Relaxed structures: Fm-3m RbCl(100) on F-43m InSb(100)

2 cells of RbCl(100) on 2 of InSb(100), with [010] along [001]; the film is strained by −0.4% and −0.4% in the plane and +0.4% along its normal. The learned potential PET-MAD placed the film on the substrate, for up to three pairs of terminations. DFT then relaxed up to 6 Å on each side of the interface, with the rest of the substrate held and the rest of the film rigid, and the same atoms of each slab alone.

The interface (12 Cl, 14 In, 12 Rb and 14 Sb atoms), relaxed in r2SCAN+rVV10:
52
Lattice="4.6157 4.6157 0 -4.6157 4.6157 0 0 0 53.76" pbc="T T F"
Sb -0.364 2.307 7.13
Sb 0.401 6.923 7.131
In -2.288 6.902 7.154
In -4.61 4.614 8.826
In 0.002 4.613 8.824
Sb -2.303 4.629 10.483
Sb 2.312 4.602 10.48
In -2.308 2.308 12.097
In 2.308 2.308 12.097
Sb 0 2.308 13.728
Sb 0 6.923 13.728
In 0 0 15.36
In 0 4.616 15.36
Sb -2.308 4.616 16.992
Sb 2.308 4.616 16.992
In -2.308 2.308 18.624
In 2.308 2.308 18.624
Sb 0 2.308 20.256
Sb 0 6.923 20.256
In 0 0 21.888
In 0 4.616 21.888
Sb -2.297 4.619 23.508
Sb 2.296 4.619 23.508
In -2.311 2.313 25.143
In 2.303 2.312 25.143
Sb -0.004 1.93 26.857
Sb -0.004 7.311 26.855
In -0.004 4.622 27.286
Rb 2.286 2.314 30.147
Cl -0.019 4.625 30.092
Rb 2.284 6.939 30.143
Cl 4.587 4.628 30.464
Cl 2.292 2.316 33.481
Rb -0.016 4.622 33.49
Cl 2.288 6.934 33.48
Rb 4.597 4.627 33.575
Rb 2.293 2.306 36.789
Cl -0.015 4.614 36.789
Cl 4.6 4.614 36.789
Rb 2.293 6.922 36.789
Cl 2.293 2.306 40.077
Rb -0.015 4.614 40.077
Rb 4.6 4.614 40.077
Cl 2.293 6.922 40.077
Rb 2.3 2.314 43.365
Cl -0.011 4.622 43.376
Cl 4.605 4.622 43.376
Rb 2.3 6.929 43.365
Cl 2.288 2.311 46.628
Rb -0.018 4.618 46.627
Rb 4.597 4.618 46.627
Cl 2.288 6.927 46.628

The strained slab of Fm-3m RbCl(100) alone (12 Cl and 12 Rb atoms), relaxed in r2SCAN+rVV10:
24
Lattice="4.6157 4.6157 0 -4.6157 4.6157 0 0 0 30.24" pbc="T T F"
Rb 2.285 2.313 6.932
Cl -0.023 4.623 6.927
Cl 4.59 4.625 6.925
Rb 2.285 6.931 6.932
Cl 2.29 2.311 10.182
Rb -0.014 4.618 10.183
Rb 4.6 4.617 10.191
Cl 2.292 6.927 10.181
Rb 2.294 2.303 13.476
Cl -0.013 4.61 13.476
Cl 4.602 4.61 13.476
Rb 2.294 6.918 13.476
Cl 2.294 2.303 16.764
Rb -0.013 4.61 16.764
Rb 4.602 4.61 16.764
Cl 2.294 6.918 16.764
Rb 2.302 2.31 20.052
Cl -0.009 4.618 20.063
Cl 4.606 4.618 20.063
Rb 2.302 6.926 20.052
Cl 2.289 2.308 23.315
Rb -0.017 4.614 23.314
Rb 4.599 4.614 23.314
Cl 2.289 6.923 23.315

The interface (12 Cl, 14 In, 12 Rb and 14 Sb atoms), relaxed in r2SCAN+rVV10:
52
Lattice="4.6157 4.6157 0 -4.6157 4.6157 0 0 0 57.6" pbc="T T F"
Sb 0.006 2.305 7.222
In 0.005 0.554 9.329
In 0.006 4.045 9.333
Sb -2.301 4.619 10.858
Sb 2.311 4.62 10.86
In -2.288 6.929 12.518
In 2.287 6.929 12.517
Sb 0 2.308 14.14
Sb 0 6.923 14.14
In 0 0 15.772
In 0 4.616 15.772
Sb -2.308 4.616 17.404
Sb 2.308 4.616 17.404
In -2.308 2.308 19.036
In 2.308 2.308 19.036
Sb 0 2.308 20.668
Sb 0 6.923 20.668
In 0 0 22.299
In 0 4.616 22.299
Sb -2.308 4.616 23.931
Sb 2.308 4.616 23.931
In 2.31 2.321 25.563
In 2.312 6.909 25.572
Sb 0.009 2.321 27.221
Sb -0.003 6.934 27.219
In -4.022 4.63 28.78
In -0.603 4.632 28.779
Sb -2.314 4.551 30.907
Rb -2.183 2.198 33.931
Cl -4.461 4.547 33.925
Cl 0.091 4.548 33.912
Rb -2.183 6.898 33.926
Cl -2.185 2.221 37.198
Rb -4.486 4.537 37.195
Rb 0.115 4.537 37.187
Cl -2.185 6.853 37.196
Rb -2.184 2.228 40.472
Cl -4.492 4.535 40.472
Cl 0.124 4.535 40.472
Rb -2.184 6.843 40.472
Cl -2.184 2.228 43.76
Rb -4.492 4.535 43.76
Rb 0.124 4.535 43.76
Cl -2.184 6.843 43.76
Rb -2.177 2.235 47.049
Rb -2.177 6.851 47.049
Cl -4.488 4.543 47.059
Cl 0.128 4.543 47.059
Cl -2.189 2.233 50.311
Rb -4.495 4.539 50.31
Rb 0.121 4.539 50.31
Cl -2.189 6.849 50.311
